Relaxed crystal structures

V2Rh3PtGe2 (P-4m2), relaxed in PBE:
{"group": "P-4m2", "cell": {"a": 3.921, "c": 7.397}, "sites": [["Pt", "1a", 0, 0, 0], ["Rh", "1b", 0.5, 0.5, 0], ["Rh", "1c", 0.5, 0.5, 0.5], ["Rh", "1d", 0, 0, 0.5], ["V", "2g", 0, 0.5, 0.2518], ["Ge", "2g", 0, 0.5, 0.7396]]}

Rh2VSi (I4/mmm), relaxed in PBE:
{"group": "I4/mmm", "cell": {"a": 3.883, "c": 7.092}, "sites": [["Rh", "4d", 0, 0.5, 0.25], ["V", "2a", 0, 0, 0], ["Si", "2b", 0, 0, 0.5]]}
